Relaxed surfaces of Ca3Si2Li4N6 (C2/m)

Miller indices refer to the conventional cell with roughly a = 5.8 Å, b = 9.7 Å, c = 6.0 Å, beta = 97.5°. A slab's termination, or an adsorbate's site, needn't be the most stable one. Unless it was free, the lattice is the bulk crystal's, which may come from another functional.

A (20-1) slab (12 Ca, 16 Li, 24 N and 8 Si atoms), relaxed in r2SCAN+rVV10:
60
Lattice="8.0208 0 0 -1.86 7.8022 0 0 0 24.5709" pbc="T T F"
Li 2.861 0.055 7.571
Li 6.771 5.006 7.571
Ca 7.06 0.758 7.894
N 4.657 0.804 8.023
Si 4.854 2.5 7.977
N 6.459 3.085 8.023
Ca 1.044 3.301 8.225
Ca 3.191 6.021 8.225
N 3.555 3.526 8.382
N 0.567 5.886 8.389
N 1.292 0.829 8.61
N 5.654 6.353 8.61
Si -0.769 6.941 9.022
Li 3.103 1.548 9.228
Li 5.374 4.425 9.228
Li 4.832 0.366 10.118
Li 6.925 3.017 10.118
Si 0.956 5.579 10.14
N 0.748 3.881 10.541
N 2.559 6.174 10.541
N -0.376 6.63 10.779
Ca 3.099 3.886 10.889
Ca 1.027 1.395 10.956
Ca 5.042 6.479 10.956
N 6.549 1.162 11.112
N 3.622 1.608 11.279
N 5.436 3.906 11.279
Si 5.217 2.214 11.694
Li -0.743 4.716 11.687
Li 1.401 7.431 11.687
Si 6.903 0.883 12.877
Li 0.838 3.468 12.884
Li 2.982 6.183 12.884
N 0.477 1.489 13.292
N 4.823 6.993 13.292
N 5.57 1.935 13.459
Ca 3.071 1.702 13.615
Ca 5.217 4.42 13.615
Ca -0.861 7.013 13.682
N 2.615 4.269 13.792
N -0.321 4.725 14.03
N 1.49 7.018 14.03
Si 1.283 5.32 14.431
Li 5.194 0.08 14.453
Li 7.287 2.731 14.453
Li 0.996 1.549 15.343
Li 4.885 6.474 15.343
Si 3.007 3.959 15.549
N 2.806 2.268 15.961
N 4.605 4.547 15.961
N 1.672 5.013 16.182
N -1.316 7.373 16.188
Ca -0.953 4.878 16.346
Ca 1.195 7.598 16.346
N 5.66 0.012 16.548
N 7.462 2.293 16.548
Si 7.265 0.597 16.594
Ca 5.059 2.339 16.677
Li 1.237 3.042 17
Li 3.489 5.893 17
